Relaxed surfaces of Hf4C3Hg4 (R-3m)

Miller indices refer to the conventional cell with roughly a = 3.3 Å, c = 60.0 Å. A slab's termination, or an adsorbate's site, needn't be the most stable one. Unless it was free, the lattice is the bulk crystal's, which may come from another functional.

A (0001) slab (3 C, 4 Hf and 4 Hg atoms), relaxed in r2SCAN:
11
Lattice="3.322 0 0 -1.661 2.8769 0 0 0 32.1833" pbc="T T F"
Hg 1.327 0.961 7.026
Hg 1.327 0.962 9.907
Hf 2.988 0.003 12.239
C -0.334 1.921 13.361
Hf 1.327 0.962 14.811
C 2.988 0.003 16.092
Hf -0.334 1.921 17.372
C 1.327 0.962 18.822
Hf 2.988 0.003 19.944
Hg -0.334 1.921 22.276
Hg -0.329 1.923 25.157

A (1 0 -1 10) slab (15 C, 20 Hf and 20 Hg atoms), relaxed in r2SCAN with the first 21 atoms held:
55
Lattice="3.322 0 0 0 21.7839 0 0 0 27.6063" pbc="T T F"
C 1.661 12.918 11.467
Hf 0 14.49 11.765
C 1.661 16.215 11.987
Hg 1.661 20.169 12.184
Hf 0 17.639 12.357
Hg 0 3.938 12.666
Hg 1.661 1.382 12.851
Hf 1.661 9.464 13.161
Hg 0 6.934 13.333
C 0 10.888 13.531
Hf 1.661 12.613 13.753
C 0 14.185 14.05
Hf 1.661 15.756 14.348
C 0 17.482 14.57
Hg 0 21.436 14.767
Hf 1.661 18.906 14.94
Hg 1.661 5.204 15.249
Hg 0 2.648 15.434
Hf 0 10.731 15.744
Hg 1.661 8.2 15.916
C 1.661 12.154 16.114
Hg 0 1.727 7.089
Hg 0 4.617 7.405
Hg 1.661 20.922 7.784
Hf 1.661 7.079 8.124
C 0 8.439 8.314
Hf 1.661 10.129 8.768
C 0 11.69 8.898
Hf 1.661 13.218 9.287
C 0 14.942 9.436
Hg 0 18.864 9.446
Hg 1.661 2.746 9.835
Hf 1.661 16.319 9.759
Hg 0 0.227 10.352
Hg 1.661 5.557 10.599
Hf 0 8.173 10.612
C 1.661 9.658 10.954
Hf 0 11.322 11.225
Hf 0 13.879 16.312
C 1.661 15.426 16.624
Hf 0 17.037 16.87
C 1.661 18.692 17.142
Hg 1.661 0.985 17.359
Hf 0 20.182 17.483
Hg 0 6.614 18.246
Hf 1.661 12.043 18.342
Hg 1.661 4.067 18.427
Hg 0 9.477 18.559
C 0 13.419 18.661
Hf 1.661 15.138 18.807
C 0 16.669 19.196
Hf 1.661 18.229 19.329
C 0 19.924 19.778
Hf 1.661 21.288 19.937
Hg 0 2.005 20.106

A (0001) slab (6 C, 8 Hf and 8 Hg atoms), relaxed in r2SCAN with the first 16 atoms held:
22
Lattice="3.322 0 0 0 5.7539 0 0 0 34.5595" pbc="T T F"
Hf 0 0 12.245
Hf 1.661 2.877 12.245
C 0 1.918 13.36
C 1.661 4.795 13.36
Hf 1.661 0.959 14.812
Hf 0 3.836 14.812
C 0 0 16.092
C 1.661 2.877 16.092
Hf 0 1.918 17.372
Hf 1.661 4.795 17.372
C 1.661 0.959 18.823
C 0 3.836 18.823
Hf 0 0 19.939
Hf 1.661 2.877 19.939
Hg 0 1.918 22.287
Hg 1.661 4.795 22.287
Hg 0 5.517 7.623
Hg 1.661 1.069 9.917
Hg 0 3.732 9.926
Hg 0 1.945 25.127
Hg 1.661 4.627 25.137
Hg 0 0.134 27.602

A (1 0 -1 10) slab (30 C, 40 Hf and 40 Hg atoms), relaxed in r2SCAN with the first 42 atoms held:
110
Lattice="3.322 0 0 0 43.5677 0 0 0 27.9158" pbc="T T F"
Hf 0 14.49 11.765
Hf 0 36.274 11.765
C 1.661 16.215 11.987
C 1.661 37.999 11.987
Hg 1.661 20.169 12.184
Hg 1.661 41.953 12.184
Hf 0 17.639 12.357
Hf 0 39.423 12.357
Hg 0 3.938 12.666
Hg 0 25.721 12.666
Hg 1.661 1.382 12.851
Hg 1.661 23.166 12.851
Hf 1.661 9.464 13.161
Hf 1.661 31.248 13.161
Hg 0 6.934 13.333
Hg 0 28.718 13.333
C 0 10.888 13.531
C 0 32.672 13.531
Hf 1.661 12.613 13.753
Hf 1.661 34.397 13.753
C 0 14.185 14.05
C 0 35.969 14.05
Hf 1.661 15.756 14.348
Hf 1.661 37.54 14.348
C 0 17.482 14.57
C 0 39.266 14.57
Hg 0 21.436 14.767
Hg 0 43.22 14.767
Hf 1.661 18.906 14.94
Hf 1.661 40.689 14.94
Hg 1.661 5.204 15.249
Hg 1.661 26.988 15.249
Hg 0 2.648 15.434
Hg 0 24.432 15.434
Hf 0 10.731 15.744
Hf 0 32.514 15.744
Hg 1.661 8.2 15.916
Hg 1.661 29.984 15.916
C 1.661 12.154 16.114
C 1.661 33.938 16.114
Hf 0 13.88 16.336
Hf 0 35.664 16.336
Hg 0 1.727 7.064
Hg 0 4.615 7.393
Hg 0 26.447 7.78
Hg 1.661 42.713 7.777
Hf 1.661 7.07 8.129
Hf 1.661 28.886 8.15
Hg 1.661 20.892 8.178
C 0 8.43 8.319
C 0 30.249 8.322
Hf 1.661 10.122 8.771
Hf 1.661 31.933 8.77
C 0 11.68 8.899
C 0 33.489 8.901
Hg 1.661 24.315 9.072
Hf 1.661 13.205 9.287
Hf 1.661 35.017 9.287
C 0 14.921 9.432
Hg 0 18.756 9.417
C 0 36.736 9.435
Hg 0 40.656 9.45
Hg 1.661 2.738 9.818
Hf 1.661 16.291 9.75
Hf 1.661 38.112 9.761
Hg 0 0.224 10.349
Hg 0 22.24 10.456
Hg 1.661 5.554 10.608
Hf 0 8.171 10.616
Hf 0 29.972 10.613
Hg 1.661 27.366 10.713
C 1.661 9.659 10.956
C 1.661 31.464 10.955
Hf 0 11.322 11.228
Hf 0 33.117 11.229
C 1.661 12.934 11.472
C 1.661 34.727 11.471
C 1.661 15.425 16.63
C 1.661 37.218 16.629
Hf 0 17.036 16.872
Hf 0 38.829 16.872
C 1.661 18.689 17.146
C 1.661 40.485 17.141
Hg 1.661 0.995 17.355
Hg 1.661 22.787 17.387
Hf 0 20.181 17.488
Hf 0 41.977 17.479
Hg 0 27.915 17.646
Hg 0 6.619 18.258
Hf 1.661 12.037 18.346
Hg 1.661 4.077 18.419
Hf 1.661 33.864 18.35
Hg 0 9.477 18.56
C 0 13.414 18.668
Hg 0 31.399 18.683
C 0 35.235 18.67
Hf 1.661 15.134 18.814
Hf 1.661 36.948 18.815
Hg 1.661 25.829 19.011
C 0 16.661 19.2
C 0 38.475 19.202
Hf 1.661 18.219 19.331
Hf 1.661 40.033 19.329
C 0 19.902 19.779
C 0 41.729 19.775
Hg 1.661 29.264 19.921
Hf 1.661 43.092 19.933
Hf 1.661 21.266 19.951
Hg 0 2.023 20.1
Hg 0 23.705 20.319

A (1 0 -1 10) slab (15 C, 20 Hf and 20 Hg atoms), relaxed in r2SCAN with the first 21 atoms held:
55
Lattice="3.322 0 0 0 21.7839 0 0 0 27.7308" pbc="T T F"
Hf 1.661 1.571 11.58
C 0 3.297 11.802
Hg 0 7.251 11.999
Hf 1.661 4.721 12.172
Hg 1.661 12.803 12.481
Hg 0 10.247 12.666
Hf 0 18.33 12.976
Hg 1.661 15.799 13.148
C 1.661 19.753 13.346
Hf 0 21.479 13.568
C 1.661 1.266 13.865
Hf 0 2.838 14.163
C 1.661 4.563 14.385
Hg 1.661 8.517 14.582
Hf 0 5.987 14.755
Hg 0 14.069 15.065
Hg 1.661 11.514 15.249
Hf 1.661 19.596 15.559
Hg 0 17.066 15.732
C 0 21.02 15.929
Hf 1.661 0.962 16.151
Hg 1.661 13.519 7.578
Hg 0 7.978 8.011
Hf 0 15.953 7.97
C 1.661 17.316 8.142
Hf 0 18.999 8.587
C 1.661 20.553 8.715
Hg 0 11.382 8.856
Hf 0 0.294 9.102
C 1.661 2.005 9.246
Hg 1.661 5.838 9.231
Hf 0 3.375 9.567
Hg 1.661 9.331 10.277
Hf 1.661 17.045 10.433
Hg 0 14.437 10.529
C 0 18.537 10.772
Hf 1.661 20.192 11.045
C 0 0.019 11.288
C 0 2.514 16.443
Hf 1.661 4.124 16.686
C 0 5.78 16.959
Hg 0 9.88 17.202
Hf 1.661 7.272 17.298
Hg 1.661 14.986 17.453
Hf 0 20.942 18.164
C 1.661 0.528 18.485
Hg 1.661 18.479 18.499
Hf 0 2.239 18.629
Hg 0 12.935 18.875
C 1.661 3.763 19.016
Hf 0 5.318 19.144
C 1.661 7.001 19.589
Hg 0 16.339 19.72
Hf 0 8.364 19.761
Hg 1.661 10.798 20.153

A (10-14) slab (24 C, 32 Hf and 32 Hg atoms), relaxed in r2SCAN with the first 30 atoms held:
88
Lattice="6.644 0 0 0 19.9321 0 0 0 26.2926" pbc="T T F"
Hg 0 9.538 11.493
Hg 3.322 9.538 11.493
C 1.661 3.603 11.68
C 4.983 3.603 11.68
C 0 17.99 11.79
C 3.322 17.99 11.79
Hg 1.661 12.055 11.977
Hg 4.983 12.055 11.977
Hf 0 4.883 12.406
Hf 3.322 4.883 12.406
Hf 1.661 19.599 12.452
Hf 4.983 19.599 12.452
Hg 1.661 7.371 12.895
Hg 4.983 7.371 12.895
C 0 1.107 13.146
C 3.322 1.107 13.146
Hg 1.661 14.776 13.397
Hg 4.983 14.776 13.397
Hf 1.661 2.548 13.841
Hf 4.983 2.548 13.841
Hf 0 17.264 13.887
Hf 3.322 17.264 13.887
Hg 1.661 10.092 14.316
Hg 4.983 10.092 14.316
C 0 4.157 14.503
C 3.322 4.157 14.503
C 1.661 18.544 14.613
C 4.983 18.544 14.613
Hg 0 12.608 14.8
Hg 3.322 12.608 14.8
Hg 1.657 13.809 7.572
Hg 4.987 13.809 7.572
C 0 0.281 7.735
Hf 1.572 1.526 8.335
Hf 5.072 1.526 8.335
Hg 0 11.454 8.386
Hg 3.322 11.465 8.389
Hf 0 16.148 8.403
Hf 3.322 16.116 8.428
Hg 1.665 9.034 8.811
Hg 4.979 9.034 8.811
C 0 3.029 8.93
C 3.322 3.056 8.874
C 1.681 17.36 8.984
C 4.963 17.36 8.984
Hf 1.665 4.313 9.599
Hf 4.979 4.313 9.599
Hf 0 19.067 9.552
Hf 3.322 18.973 9.743
Hg 0 6.793 9.876
Hg 3.322 6.798 9.911
C 1.669 0.543 10.311
C 4.975 0.543 10.311
Hg 0 14.113 10.541
Hg 3.322 14.129 10.583
Hf 0 2.001 11.084
Hf 3.322 1.991 11.051
Hf 1.629 16.672 11.102
Hf 5.015 16.672 11.102
Hf 0 0.224 15.242
Hf 3.322 0.214 15.209
Hf 1.693 5.474 15.191
Hf 4.951 5.474 15.191
Hg 0 8.018 15.71
Hg 3.322 8.033 15.751
C 1.653 1.672 15.981
C 4.991 1.672 15.981
Hg 0 15.349 16.381
Hg 3.322 15.354 16.417
Hf 0 3.173 16.549
Hf 3.322 3.08 16.741
Hf 1.657 17.834 16.693
Hf 4.987 17.834 16.693
C 1.641 4.787 17.309
C 5.003 4.787 17.309
C 0 19.091 17.418
C 3.322 19.117 17.363
Hg 1.657 13.112 17.482
Hg 4.987 13.112 17.482
Hf 0 6.031 17.865
Hf 3.322 5.999 17.889
Hg 0 10.682 17.904
Hg 3.322 10.692 17.907
Hf 1.75 0.689 17.958
Hf 4.894 0.689 17.958
C 3.322 1.934 18.557
Hg 1.665 8.338 18.72
Hg 4.979 8.338 18.72
